Relaxed point defects in Fe3Al2Si3 (P-1)

Each is one defect in a periodic cell, named by the atoms that it adds and removes. Nearby atoms may have rearranged, and its site needn't be the most stable one. Unless it was free, the lattice is the bulk crystal's, which may come from another functional.

One interstitial Al atom (Al21Fe30Si30, charge +1), loosely relaxed in r2SCAN:
81
Lattice="-7.0456 1.8907 -6.7594 -7.9404 -6.2 0.0763 -7.8177 4.2041 6.8513" pbc="T T T"
Al -9.467 -0.207 -6.368
Si -12.576 -2.698 -6.086
Si -8.067 1.796 -5.918
Fe -5.76 1.562 -5.246
Fe -10.507 1.578 -5.129
Al -11.512 -0.752 -4.782
Al -13.885 -2.454 -4.115
Fe -11.448 -3.28 -3.902
Fe -16.172 -3.275 -3.806
Si -4.701 0.743 -3.55
Si -13.792 0.636 -3.513
Si -9.239 0.762 -3.523
Si -6.956 1.212 -3.169
Si -11.529 1.126 -3.024
Fe -8.116 -1.008 -2.752
Fe -17.276 -1.043 -2.632
Fe -12.648 -1.043 -2.611
Si -5.814 -1.677 -2.434
Si -10.444 -1.871 -2.265
Si -11.588 4.243 -2.262
Si -15.081 -1.926 -2.113
Al -8.435 -3.473 -1.877
Al -9.253 2.645 -1.752
Al -12.591 -3.492 -1.722
Al -13.795 2.601 -1.741
Fe -10.271 0.238 -1.465
Fe -5.745 0.31 -1.513
Fe -14.849 0.223 -1.416
Si -8.052 0.018 -0.673
Si -3.517 0.036 -0.715
Si -17.184 -0.003 -0.602
Si -12.625 0.011 -0.624
Fe -4.726 -1.916 -0.368
Fe -9.277 -1.909 -0.288
Al -6.768 2.078 -0.347
Fe -15.001 4.216 -0.265
Fe -18.339 -1.975 -0.231
Fe -13.833 -1.913 -0.225
Al -15.863 2.018 -0.171
Al -11.286 2.012 -0.212
Al -10.136 -4.182 -0.071
Fe -7.767 -4.352 0.363
Al -6.962 -2.184 0.412
Fe -4.483 1.805 0.432
Al -12.714 3.949 0.38
Al -16.08 -2.198 0.536
Al -11.547 -2.174 0.457
Fe -13.577 1.773 0.525
Fe -9.012 1.784 0.488
Fe -18.18 1.75 0.579
Si -5.69 -0.124 0.816
Si -14.779 -0.147 0.933
Si -10.215 -0.148 0.869
Si -19.2 -0.405 1.02
Fe -7.998 -0.353 1.673
Fe -12.531 -0.333 1.695
Fe -17.071 -0.36 1.761
Al -13.655 -2.938 1.915
Al -9.061 -2.76 1.96
Al -10.199 3.349 1.951
Al -14.774 3.401 1.97
Si -11.294 -4.342 2.505
Si -16.981 1.827 2.514
Si -12.399 1.809 2.466
Si -7.872 1.787 2.45
Fe -10.15 0.947 2.921
Fe -5.618 0.936 2.88
Fe -14.698 0.895 3.03
Si -11.272 -1.157 3.311
Si -15.898 -1.271 3.374
Si -13.577 -1.074 3.533
Si -9.008 -0.813 3.734
Si -18.184 -0.892 3.778
Fe -6.787 3.165 4.029
Fe -11.341 3.2 4.072
Si -9.086 2.311 4.527
Al -11.222 0.739 5.095
Fe -9.007 4.457 5.315
Fe -12.395 -1.646 5.357
Al -13.817 0.394 5.385
Si -14.692 -1.97 6.142

One interstitial Al atom (Al21Fe30Si30, charge +3), loosely relaxed in r2SCAN:
81
Lattice="-7.0456 1.8907 -6.7594 -7.9404 -6.2 0.0763 -7.8177 4.2041 6.8513" pbc="T T T"
Al -9.405 -0.163 -6.532
Si -8.102 1.834 -5.974
Fe -5.895 1.581 -5.172
Fe -10.44 1.612 -5.147
Al -11.09 -0.855 -4.73
Si -13.756 -2.652 -4.158
Fe -11.449 -3.329 -3.864
Fe -16.016 -3.335 -3.839
Si -4.646 0.723 -3.574
Si -9.194 0.754 -3.543
Si -13.81 0.964 -3.283
Si -11.481 1.147 -3.126
Si -6.928 1.102 -3.12
Fe -12.676 -1.022 -2.798
Fe -17.219 -1.08 -2.682
Fe -8.09 -1.052 -2.721
Si -10.418 -1.95 -2.277
Si -11.552 4.272 -2.286
Si -14.984 -1.935 -2.215
Al -8.151 -3.628 -1.871
Al -9.231 2.698 -1.786
Al -12.572 -3.514 -1.721
Al -13.712 2.808 -1.668
Fe -10.31 0.233 -1.527
Fe -5.716 0.209 -1.525
Fe -14.846 0.207 -1.448
Si -12.601 0.017 -0.685
Si -3.491 0.084 -0.734
Si -8.174 0.193 -0.75
Si -17.15 0.009 -0.626
Al -7.018 -1.842 -0.518
Fe -13.801 -1.909 -0.284
Fe -9.292 -1.879 -0.34
Fe -4.681 -1.88 -0.282
Al -11.293 2.064 -0.284
Al -6.715 2.083 -0.274
Fe -14.955 4.275 -0.275
Al -10.1 -4.113 -0.195
Fe -18.354 -1.92 -0.239
Al -15.823 2.042 -0.22
Al -11.535 -2.151 0.441
Fe -4.451 1.83 0.427
Fe -7.772 -4.269 0.501
Al -16.078 -2.163 0.46
Fe -18.088 1.773 0.535
Fe -13.55 1.79 0.485
Fe -9.024 1.827 0.468
Al -12.671 4.004 0.492
Si -10.211 -0.126 0.849
Si -5.652 -0.085 0.82
Si -19.309 -0.151 0.912
Si -14.752 -0.138 0.883
Fe -7.938 -0.355 1.639
Al -6.472 -2.402 1.671
Fe -17.095 -0.368 1.721
Fe -12.541 -0.344 1.675
Al -9.091 -2.723 1.899
Al -10.199 3.415 1.924
Al -13.601 -2.752 1.972
Al -14.786 3.381 1.955
Si -12.332 1.801 2.378
Si -7.854 1.827 2.427
Si -11.242 -4.328 2.473
Si -16.914 1.752 2.503
Fe -14.69 0.94 2.912
Fe -10.125 0.955 2.888
Fe -5.587 1.013 2.876
Si -15.846 -1.295 3.25
Si -11.333 -1.232 3.26
Si -9.069 -0.846 3.698
Si -18.125 -0.867 3.775
Si -13.59 -0.799 3.763
Fe -6.783 3.224 4.048
Fe -11.326 3.168 4.085
Si -13.485 2.3 4.383
Si -9.049 2.32 4.498
Al -11.267 0.697 5.04
Fe -12.331 -1.678 5.334
Fe -16.886 -1.714 5.372
Si -14.648 -1.888 6.176
Al -13.344 0.145 6.622

One interstitial Al atom (Al21Fe30Si30, charge +2, atomic moments summing to 1.1 μB), loosely relaxed in r2SCAN:
81
Lattice="-7.0456 1.8907 -6.7594 -7.9404 -6.2 0.0763 -7.8177 4.2041 6.8513" pbc="T T T"
Al -9.471 -0.218 -6.367
Si -12.581 -2.688 -6.075
Si -8.093 1.792 -5.945
Fe -5.822 1.583 -5.217
Fe -10.504 1.581 -5.131
Al -11.511 -0.744 -4.78
Al -13.871 -2.422 -4.11
Fe -11.447 -3.28 -3.902
Fe -16.122 -3.287 -3.828
Si -4.698 0.754 -3.553
Si -13.791 0.637 -3.514
Si -9.246 0.745 -3.531
Si -6.965 1.184 -3.139
Si -11.529 1.135 -3.016
Fe -8.113 -1.01 -2.75
Fe -17.273 -1.067 -2.636
Fe -12.639 -1.034 -2.606
Si -5.816 -1.687 -2.439
Si -10.442 -1.868 -2.263
Si -11.586 4.233 -2.263
Si -15.076 -1.928 -2.104
Al -8.425 -3.467 -1.88
Al -9.245 2.638 -1.753
Al -12.587 -3.488 -1.721
Al -13.797 2.6 -1.74
Fe -10.265 0.242 -1.466
Fe -5.725 0.293 -1.517
Fe -14.849 0.222 -1.417
Si -8.054 0.018 -0.671
Si -3.507 0.035 -0.712
Si -17.184 -0.006 -0.605
Si -12.623 0.015 -0.618
Fe -4.727 -1.917 -0.37
Fe -9.276 -1.904 -0.291
Al -6.762 2.074 -0.343
Fe -15.007 4.216 -0.273
Fe -18.343 -1.973 -0.231
Fe -13.829 -1.914 -0.223
Al -15.863 2.013 -0.172
Al -11.289 2.019 -0.212
Al -10.135 -4.173 -0.088
Fe -7.768 -4.349 0.358
Al -6.962 -2.178 0.401
Fe -4.477 1.802 0.433
Al -12.725 3.957 0.392
Al -16.08 -2.199 0.535
Al -11.546 -2.172 0.458
Fe -13.58 1.776 0.527
Fe -9.014 1.786 0.489
Fe -18.187 1.748 0.578
Si -5.687 -0.124 0.82
Si -14.777 -0.147 0.933
Si -10.217 -0.145 0.87
Si -19.2 -0.4 1.022
Fe -7.996 -0.352 1.671
Fe -12.531 -0.333 1.699
Fe -17.071 -0.354 1.761
Al -13.656 -2.937 1.916
Al -9.059 -2.747 1.955
Al -14.787 3.398 1.968
Al -10.202 3.352 1.952
Si -11.292 -4.344 2.5
Si -16.981 1.829 2.512
Si -12.399 1.809 2.463
Si -7.877 1.788 2.45
Fe -10.155 0.948 2.921
Fe -5.615 0.944 2.879
Fe -14.7 0.894 3.03
Si -11.268 -1.168 3.307
Si -15.896 -1.268 3.365
Si -13.574 -1.079 3.536
Si -9.005 -0.807 3.736
Si -18.183 -0.887 3.78
Fe -6.802 3.163 4.037
Fe -11.354 3.207 4.075
Si -9.094 2.305 4.523
Al -11.219 0.737 5.092
Fe -8.996 4.451 5.301
Fe -12.393 -1.663 5.363
Al -13.806 0.387 5.385
Si -14.693 -1.972 6.146

One interstitial Si atom (Al20Fe30Si31, charge +2), loosely relaxed in r2SCAN:
81
Lattice="-7.0456 1.8907 -6.7594 -7.9404 -6.2 0.0763 -7.8177 4.2041 6.8513" pbc="T T T"
Al -9.447 -0.227 -6.374
Si -12.557 -2.683 -6.063
Si -8.087 1.785 -5.949
Fe -5.812 1.615 -5.195
Fe -10.469 1.584 -5.132
Al -11.488 -0.735 -4.797
Si -13.86 -2.454 -4.136
Fe -11.505 -3.269 -3.898
Fe -16.049 -3.296 -3.838
Si -13.769 0.679 -3.522
Si -9.225 0.733 -3.542
Si -4.674 0.749 -3.547
Si -6.95 1.148 -3.131
Si -11.503 1.141 -3.033
Fe -8.112 -1.023 -2.756
Fe -17.219 -1.062 -2.66
Fe -12.675 -1.067 -2.676
Si -5.791 -1.682 -2.449
Si -10.441 -1.887 -2.274
Si -11.557 4.244 -2.27
Si -15.031 -1.929 -2.141
Al -8.391 -3.475 -1.878
Al -9.216 2.649 -1.772
Al -12.568 -3.511 -1.711
Al -13.768 2.616 -1.742
Fe -10.261 0.23 -1.487
Fe -5.702 0.296 -1.513
Fe -14.82 0.219 -1.441
Si -8.042 0.023 -0.685
Si -3.479 0.038 -0.717
Si -17.166 -0.006 -0.619
Si -12.602 0.003 -0.647
Fe -4.703 -1.919 -0.375
Fe -9.256 -1.907 -0.302
Al -6.739 2.068 -0.335
Fe -14.979 4.222 -0.263
Fe -18.324 -1.976 -0.238
Fe -13.802 -1.92 -0.249
Al -15.838 2.008 -0.185
Al -11.272 2.02 -0.229
Al -10.112 -4.164 -0.093
Fe -7.734 -4.342 0.421
Al -6.942 -2.156 0.366
Fe -4.451 1.803 0.436
Al -12.703 3.964 0.399
Al -16.057 -2.198 0.511
Al -11.523 -2.175 0.468
Fe -13.555 1.772 0.515
Fe -8.994 1.785 0.469
Fe -18.167 1.751 0.567
Si -5.655 -0.122 0.815
Si -14.75 -0.152 0.919
Si -10.199 -0.143 0.859
Si -19.169 -0.396 1.022
Fe -17.032 -0.368 1.737
Fe -12.508 -0.338 1.684
Fe -7.976 -0.345 1.656
Al -13.633 -2.93 1.908
Al -10.173 3.358 1.945
Al -9.021 -2.73 1.951
Al -14.772 3.375 1.962
Si -7.855 1.795 2.441
Si -11.248 -4.338 2.496
Si -16.972 1.806 2.503
Si -12.372 1.807 2.455
Fe -5.584 0.944 2.87
Fe -10.126 0.953 2.909
Fe -14.665 0.898 3.024
Si -11.253 -1.171 3.307
Si -15.877 -1.272 3.361
Si -13.558 -1.074 3.529
Si -8.988 -0.803 3.723
Si -18.158 -0.874 3.762
Fe -6.763 3.16 4.026
Fe -11.324 3.203 4.072
Si -9.061 2.328 4.52
Al -11.182 0.739 5.082
Fe -16.921 -1.717 5.398
Fe -12.391 -1.647 5.364
Al -13.767 0.39 5.39
Si -14.677 -1.965 6.145

One interstitial Si atom (Al20Fe30Si31, charge +4), loosely relaxed in r2SCAN:
81
Lattice="-7.0456 1.8907 -6.7594 -7.9404 -6.2 0.0763 -7.8177 4.2041 6.8513" pbc="T T T"
Al -9.404 -0.167 -6.508
Si -8.095 1.84 -5.973
Fe -5.888 1.595 -5.171
Fe -10.44 1.617 -5.147
Al -11.132 -0.85 -4.741
Si -13.753 -2.652 -4.146
Fe -11.455 -3.325 -3.863
Fe -16.011 -3.329 -3.843
Si -9.19 0.744 -3.555
Si -4.645 0.716 -3.571
Si -13.801 0.968 -3.286
Si -6.927 1.103 -3.118
Si -11.465 1.175 -3.117
Fe -12.699 -1.008 -2.851
Fe -17.223 -1.083 -2.679
Fe -8.091 -1.054 -2.722
Si -10.413 -1.949 -2.29
Si -11.552 4.272 -2.285
Si -15.001 -1.937 -2.212
Al -8.141 -3.616 -1.876
Al -9.237 2.692 -1.788
Al -12.563 -3.516 -1.721
Al -13.709 2.813 -1.664
Fe -14.842 0.207 -1.458
Fe -10.311 0.232 -1.533
Fe -5.72 0.199 -1.517
Si -8.172 0.191 -0.763
Si -12.601 0.02 -0.695
Si -3.489 0.084 -0.73
Si -17.151 0.008 -0.624
Al -7.024 -1.841 -0.491
Fe -13.801 -1.905 -0.298
Fe -9.3 -1.879 -0.345
Fe -4.696 -1.886 -0.251
Al -11.291 2.06 -0.271
Al -6.712 2.086 -0.285
Fe -14.954 4.282 -0.271
Al -10.097 -4.109 -0.201
Fe -18.353 -1.924 -0.237
Al -15.822 2.045 -0.227
Al -11.539 -2.152 0.442
Fe -4.45 1.835 0.425
Fe -7.75 -4.217 0.519
Al -16.078 -2.166 0.462
Fe -18.091 1.776 0.535
Fe -13.552 1.791 0.483
Fe -9.017 1.81 0.472
Al -12.67 4.003 0.497
Si -10.215 -0.133 0.846
Si -5.639 -0.071 0.825
Si -19.306 -0.154 0.912
Si -14.753 -0.135 0.879
Fe -7.914 -0.417 1.625
Si -6.505 -2.424 1.686
Fe -17.095 -0.368 1.722
Fe -12.54 -0.343 1.669
Al -9.111 -2.718 1.903
Al -10.197 3.412 1.931
Al -13.606 -2.75 1.967
Al -14.786 3.378 1.954
Si -12.339 1.799 2.385
Si -7.85 1.811 2.426
Si -11.244 -4.324 2.471
Si -16.917 1.758 2.497
Fe -14.687 0.941 2.909
Fe -10.117 0.951 2.884
Fe -5.591 1.009 2.87
Si -15.843 -1.293 3.249
Si -11.333 -1.234 3.256
Si -9.071 -0.841 3.709
Si -18.123 -0.862 3.78
Si -13.588 -0.799 3.759
Fe -6.782 3.222 4.048
Fe -11.329 3.161 4.099
Si -13.495 2.293 4.393
Si -9.044 2.324 4.5
Al -11.262 0.696 5.041
Fe -12.33 -1.679 5.332
Fe -16.876 -1.704 5.38
Si -14.641 -1.888 6.177
Al -13.335 0.137 6.616

One interstitial Si atom (Al20Fe30Si31, charge -2, atomic moments summing to 2.2 μB), loosely relaxed in r2SCAN:
81
Lattice="-7.0456 1.8907 -6.7594 -7.9404 -6.2 0.0763 -7.8177 4.2041 6.8513" pbc="T T T"
Al -9.413 -0.192 -6.482
Fe -6.499 1.342 -5.152
Fe -10.482 1.593 -5.15
Al -11.471 -0.803 -4.864
Si -12.57 -4.329 -4.418
Si -13.821 -2.371 -4.335
Fe -16.111 -3.268 -3.818
Fe -11.112 -3.023 -3.83
Si -9.193 0.693 -3.583
Si -13.76 0.72 -3.528
Si -11.48 1.113 -3.081
Si -7.005 1.237 -2.965
Fe -17.222 -1.056 -2.699
Fe -12.663 -1.034 -2.737
Fe -8.081 -1.046 -2.663
Si -11.548 4.244 -2.31
Si -14.954 -1.955 -2.234
Si -5.859 -1.967 -2.223
Si -10.268 -1.832 -2.23
Al -12.529 -3.509 -1.8
Al -8.024 -3.475 -1.775
Al -9.233 2.65 -1.783
Al -13.71 2.656 -1.766
Fe -14.795 0.204 -1.504
Fe -10.251 0.271 -1.472
Fe -5.731 0.271 -1.491
Si -3.505 0.074 -0.754
Si -17.055 0.002 -0.68
Si -12.568 0.017 -0.688
Si -8.021 0.051 -0.654
Al -10.131 -4.031 -0.389
Fe -14.947 4.225 -0.371
Fe -18.302 -1.953 -0.279
Fe -13.775 -1.91 -0.295
Fe -9.222 -1.87 -0.259
Fe -4.678 -1.892 -0.317
Al -15.805 2.055 -0.337
Al -6.705 2.098 -0.311
Al -11.284 2.066 -0.227
Al -6.952 -2.149 0.43
Fe -13.536 1.76 0.446
Fe -4.436 1.844 0.403
Al -12.682 4.078 0.428
Fe -7.843 -4.355 0.459
Al -16.043 -2.181 0.488
Al -11.512 -2.142 0.453
Fe -18.02 1.818 0.473
Fe -8.991 1.828 0.463
Si -19.015 -0.121 0.743
Si -1.324 0.058 0.702
Si -10.197 -0.109 0.846
Si -5.656 -0.102 0.808
Si -14.747 -0.134 0.85
Fe -16.988 -0.324 1.688
Fe -12.541 -0.347 1.671
Fe -7.961 -0.3 1.659
Al -13.588 -2.777 1.946
Al -9.088 -2.765 1.917
Al -14.855 3.241 1.895
Al -10.192 3.41 1.918
Si -7.836 1.854 2.408
Si -11.253 -4.332 2.454
Si -12.437 1.804 2.456
Si -16.87 1.852 2.503
Fe -14.678 0.92 2.94
Fe -10.139 0.932 2.866
Fe -5.575 0.984 2.857
Si -12.956 4.126 3.192
Si -15.885 -1.191 3.344
Si -11.286 -1.182 3.264
Si -18.267 -0.875 3.736
Si -13.584 -0.876 3.704
Si -9 -0.818 3.672
Fe -6.795 3.22 4.009
Fe -11.221 3.126 4.111
Si -9.05 2.319 4.467
Al -11.274 0.757 5.016
Fe -16.904 -1.699 5.336
Fe -12.325 -1.713 5.297
Si -14.711 -1.913 6.181
Al -13.326 0.091 6.603

One interstitial Si atom (Al20Fe30Si31, charge +3, atomic moments summing to 1.1 μB), loosely relaxed in r2SCAN:
81
Lattice="-7.0456 1.8907 -6.7594 -7.9404 -6.2 0.0763 -7.8177 4.2041 6.8513" pbc="T T T"
Al -9.405 -0.166 -6.511
Si -8.097 1.841 -5.976
Fe -5.887 1.601 -5.181
Fe -10.434 1.618 -5.148
Al -11.14 -0.856 -4.745
Si -13.752 -2.649 -4.148
Fe -11.45 -3.318 -3.869
Fe -16.014 -3.325 -3.845
Si -9.19 0.745 -3.553
Si -4.647 0.712 -3.562
Si -13.801 0.968 -3.281
Si -6.924 1.109 -3.127
Si -11.466 1.172 -3.122
Fe -12.702 -1.009 -2.838
Fe -17.224 -1.086 -2.679
Fe -8.094 -1.054 -2.722
Si -10.414 -1.951 -2.29
Si -11.553 4.272 -2.286
Si -15 -1.939 -2.212
Al -8.139 -3.612 -1.874
Al -9.235 2.69 -1.788
Al -12.57 -3.529 -1.723
Al -13.71 2.816 -1.664
Fe -14.841 0.204 -1.455
Fe -10.313 0.232 -1.532
Fe -5.758 0.233 -1.51
Si -8.169 0.191 -0.757
Si -12.601 0.018 -0.691
Si -3.508 0.076 -0.744
Si -17.149 0.006 -0.625
Al -7.016 -1.837 -0.486
Fe -13.801 -1.907 -0.295
Fe -9.299 -1.882 -0.345
Al -11.293 2.06 -0.276
Al -6.717 2.088 -0.273
Fe -14.951 4.283 -0.271
Al -10.103 -4.116 -0.205
Fe -18.352 -1.925 -0.242
Fe -4.689 -1.895 -0.232
Al -15.821 2.045 -0.229
Al -11.539 -2.155 0.44
Fe -4.449 1.837 0.432
Fe -7.753 -4.221 0.517
Al -16.079 -2.166 0.463
Fe -18.08 1.766 0.535
Fe -13.552 1.79 0.482
Fe -9.023 1.811 0.472
Al -12.667 4.003 0.505
Si -10.216 -0.135 0.843
Si -5.643 -0.081 0.821
Si -19.302 -0.156 0.912
Si -14.754 -0.134 0.879
Fe -7.928 -0.419 1.637
Si -6.508 -2.418 1.692
Fe -17.09 -0.369 1.718
Fe -12.541 -0.344 1.669
Al -9.112 -2.72 1.902
Al -10.198 3.414 1.92
Al -13.604 -2.75 1.97
Al -14.785 3.381 1.954
Si -12.335 1.801 2.384
Si -7.849 1.811 2.425
Si -11.246 -4.326 2.472
Si -16.917 1.757 2.498
Fe -14.681 0.946 2.911
Fe -10.111 0.936 2.878
Fe -5.599 1.007 2.874
Si -15.843 -1.288 3.252
Si -11.33 -1.227 3.261
Si -9.07 -0.849 3.709
Si -18.129 -0.871 3.767
Si -13.585 -0.798 3.759
Fe -6.779 3.226 4.049
Fe -11.293 3.152 4.067
Si -13.482 2.319 4.402
Si -9.041 2.323 4.5
Al -11.264 0.711 5.046
Fe -12.329 -1.68 5.331
Fe -16.872 -1.702 5.378
Si -14.638 -1.887 6.176
Al -13.33 0.137 6.624

One interstitial Si atom (Al20Fe30Si31, charge -1, atomic moments summing to 3.2 μB), loosely relaxed in r2SCAN:
81
Lattice="-7.0456 1.8907 -6.7594 -7.9404 -6.2 0.0763 -7.8177 4.2041 6.8513" pbc="T T T"
Al -9.415 -0.196 -6.475
Fe -6.467 1.33 -5.153
Fe -10.478 1.595 -5.151
Al -11.468 -0.792 -4.862
Si -12.578 -4.315 -4.385
Si -13.82 -2.34 -4.337
Fe -16.098 -3.275 -3.823
Fe -11.115 -3.025 -3.844
Si -9.204 0.702 -3.575
Si -13.761 0.719 -3.532
Si -11.485 1.12 -3.077
Si -7.016 1.254 -2.943
Fe -17.223 -1.061 -2.697
Fe -12.657 -1.03 -2.736
Fe -8.076 -1.035 -2.679
Si -11.545 4.241 -2.309
Si -14.954 -1.954 -2.23
Si -5.86 -1.985 -2.214
Si -10.271 -1.833 -2.234
Al -12.534 -3.498 -1.793
Al -8.029 -3.478 -1.777
Al -13.713 2.657 -1.772
Al -9.23 2.656 -1.781
Fe -14.795 0.204 -1.506
Fe -10.247 0.27 -1.477
Fe -5.736 0.266 -1.491
Si -3.503 0.073 -0.753
Si -17.057 -0.002 -0.681
Si -12.568 0.017 -0.689
Si -8.02 0.051 -0.655
Al -10.127 -4.035 -0.377
Al -15.811 2.053 -0.354
Fe -14.955 4.229 -0.365
Fe -18.304 -1.952 -0.273
Fe -13.773 -1.909 -0.296
Fe -9.219 -1.87 -0.266
Fe -4.673 -1.896 -0.32
Al -6.704 2.096 -0.302
Al -11.281 2.063 -0.229
Al -11.511 -2.142 0.45
Al -6.952 -2.146 0.43
Fe -13.535 1.758 0.442
Fe -4.434 1.842 0.399
Al -12.683 4.07 0.415
Fe -7.838 -4.357 0.463
Al -16.04 -2.182 0.488
Fe -18.022 1.813 0.476
Fe -8.991 1.828 0.464
Si -1.311 0.049 0.702
Si -19.008 -0.127 0.764
Si -14.745 -0.135 0.849
Si -10.195 -0.109 0.846
Si -5.653 -0.104 0.81
Fe -12.538 -0.351 1.672
Fe -16.979 -0.321 1.687
Fe -7.964 -0.299 1.659
Al -13.585 -2.775 1.947
Al -9.089 -2.761 1.916
Al -14.871 3.217 1.867
Al -10.19 3.408 1.913
Si -12.43 1.794 2.445
Si -7.835 1.855 2.409
Si -11.251 -4.33 2.453
Si -16.867 1.848 2.505
Fe -14.673 0.919 2.943
Fe -10.145 0.937 2.871
Fe -5.573 0.987 2.854
Si -13.013 4.102 3.191
Si -15.875 -1.199 3.338
Si -11.287 -1.188 3.267
Si -18.244 -0.864 3.73
Si -13.58 -0.875 3.71
Si -9.001 -0.816 3.671
Fe -6.79 3.219 4.013
Fe -11.245 3.159 4.088
Si -9.054 2.323 4.465
Al -11.275 0.756 5.017
Fe -16.906 -1.699 5.333
Fe -12.334 -1.719 5.313
Si -14.71 -1.911 6.175
Al -13.324 0.09 6.606

Fe in place of one Al atom (Al19Fe31Si30, charge +1), relaxed in r2SCAN:
80
Lattice="-7.0456 1.8907 -6.7594 -7.9404 -6.2 0.0763 -7.8177 4.2041 6.8513" pbc="T T T"
Al -9.408 -0.234 -6.328
Si -8.109 1.833 -5.987
Fe -5.9 1.627 -5.166
Fe -10.465 1.586 -5.139
Al -11.567 -0.833 -4.869
Si -13.72 -2.417 -4.321
Fe -16.002 -3.316 -3.851
Fe -11.456 -3.297 -3.879
Si -4.66 0.735 -3.582
Si -13.796 0.69 -3.537
Si -9.228 0.708 -3.546
Si -11.515 1.096 -3.092
Si -6.942 1.129 -3.12
Fe -17.218 -1.08 -2.692
Fe -12.667 -1.063 -2.713
Fe -8.074 -1.06 -2.715
Si -10.412 -1.94 -2.282
Si -5.82 -1.945 -2.341
Si -11.568 4.241 -2.299
Si -14.949 -1.956 -2.24
Al -8.01 -3.485 -1.787
Al -13.766 2.645 -1.762
Al -9.215 2.681 -1.794
Al -12.6 -3.517 -1.733
Fe -14.832 0.202 -1.47
Fe -10.278 0.208 -1.506
Fe -5.742 0.196 -1.52
Si -12.607 0.005 -0.667
Si -8.061 0.07 -0.699
Si -3.453 0.053 -0.741
Si -17.164 0 -0.633
Fe -4.6 -1.885 -0.371
Al -10.109 -4.102 -0.257
Fe -18.368 -1.929 -0.25
Fe -13.808 -1.928 -0.272
Fe -9.273 -1.892 -0.31
Al -11.294 2.054 -0.285
Al -6.722 2.06 -0.258
Fe -14.976 4.251 -0.279
Al -5.574 -4.026 -0.234
Fe -6.913 -1.885 -0.192
Al -15.839 2.028 -0.231
Fe -9.02 1.802 0.446
Fe -4.452 1.791 0.422
Al -12.702 4.008 0.417
Fe -7.816 -4.287 0.458
Al -16.09 -2.181 0.469
Al -11.538 -2.179 0.471
Fe -18.129 1.775 0.534
Fe -13.562 1.784 0.479
Si -5.676 -0.188 0.843
Si -10.242 -0.121 0.842
Si -19.335 -0.157 0.912
Si -14.773 -0.148 0.868
Fe -8.017 -0.347 1.628
Fe -17.11 -0.36 1.713
Fe -12.543 -0.342 1.678
Al -8.872 -2.701 1.911
Al -10.224 3.402 1.913
Al -13.615 -2.79 1.972
Al -14.764 3.371 1.958
Si -12.41 1.814 2.44
Si -7.866 1.821 2.419
Si -11.223 -4.329 2.458
Si -16.979 1.789 2.503
Fe -5.594 0.964 2.85
Fe -14.709 0.932 2.902
Fe -10.134 0.953 2.889
Si -15.859 -1.229 3.294
Si -11.305 -1.221 3.263
Si -13.583 -0.823 3.727
Si -9.03 -0.822 3.697
Si -18.139 -0.857 3.766
Fe -6.797 3.206 4.036
Fe -11.361 3.169 4.06
Si -9.07 2.319 4.503
Al -11.258 0.711 5.044
Fe -12.354 -1.681 5.33
Fe -16.887 -1.716 5.354
Si -14.667 -1.9 6.164

Fe in place of one Al atom (Al19Fe31Si30, charge -1, atomic moments summing to 4.2 μB), relaxed in r2SCAN:
80
Lattice="-7.0456 1.8907 -6.7594 -7.9404 -6.2 0.0763 -7.8177 4.2041 6.8513" pbc="T T T"
Al -9.415 -0.236 -6.333
Si -8.116 1.827 -5.991
Fe -5.897 1.617 -5.173
Fe -10.463 1.602 -5.141
Al -11.567 -0.836 -4.88
Si -13.718 -2.42 -4.329
Fe -16.003 -3.312 -3.852
Fe -11.457 -3.299 -3.885
Si -9.231 0.726 -3.553
Si -4.673 0.737 -3.571
Si -13.79 0.7 -3.536
Si -11.512 1.1 -3.102
Si -6.954 1.111 -3.126
Fe -8.109 -1.045 -2.757
Fe -17.209 -1.073 -2.698
Fe -12.666 -1.058 -2.72
Si -14.943 -1.951 -2.25
Si -10.41 -1.929 -2.291
Si -5.834 -1.946 -2.312
Si -11.561 4.238 -2.302
Al -8.024 -3.468 -1.784
Al -13.767 2.647 -1.761
Al -9.208 2.677 -1.793
Al -12.592 -3.514 -1.736
Fe -14.826 0.202 -1.47
Fe -10.28 0.232 -1.513
Fe -5.744 0.214 -1.529
Si -12.599 0.005 -0.666
Si -8.057 0.034 -0.684
Si -3.464 0.058 -0.744
Si -17.158 -0.009 -0.635
Fe -4.592 -1.881 -0.359
Al -10.103 -4.105 -0.253
Fe -18.365 -1.935 -0.251
Fe -13.806 -1.926 -0.276
Fe -9.307 -1.887 -0.327
Al -11.291 2.052 -0.283
Al -6.73 2.054 -0.28
Fe -14.977 4.244 -0.284
Al -15.841 2.026 -0.238
Fe -6.937 -2.005 -0.039
Fe -9.017 1.814 0.447
Fe -4.455 1.806 0.421
Al -12.7 4.001 0.432
Fe -7.808 -4.33 0.459
Al -16.084 -2.181 0.471
Al -11.531 -2.174 0.467
Fe -18.116 1.756 0.525
Fe -13.562 1.785 0.48
Si -5.662 -0.161 0.84
Si -10.225 -0.119 0.837
Si -19.333 -0.162 0.908
Si -14.771 -0.146 0.868
Fe -17.104 -0.363 1.713
Fe -12.547 -0.339 1.681
Fe -8.001 -0.3 1.664
Al -8.901 -2.7 1.89
Al -10.221 3.4 1.91
Al -13.611 -2.786 1.965
Al -14.772 3.372 1.956
Si -7.87 1.843 2.426
Si -11.219 -4.323 2.455
Si -16.987 1.791 2.496
Si -12.417 1.818 2.453
Fe -14.708 0.927 2.912
Fe -10.147 0.949 2.895
Fe -5.585 0.98 2.863
Si -15.86 -1.212 3.311
Si -11.298 -1.207 3.266
Si -13.578 -0.831 3.726
Si -9.022 -0.822 3.694
Si -18.148 -0.872 3.755
Fe -11.343 3.182 4.044
Fe -6.795 3.212 4.03
Si -9.082 2.325 4.505
Al -11.264 0.723 5.043
Fe -16.888 -1.72 5.349
Fe -12.345 -1.699 5.321
Si -14.662 -1.913 6.161
Al -13.367 0.151 6.597
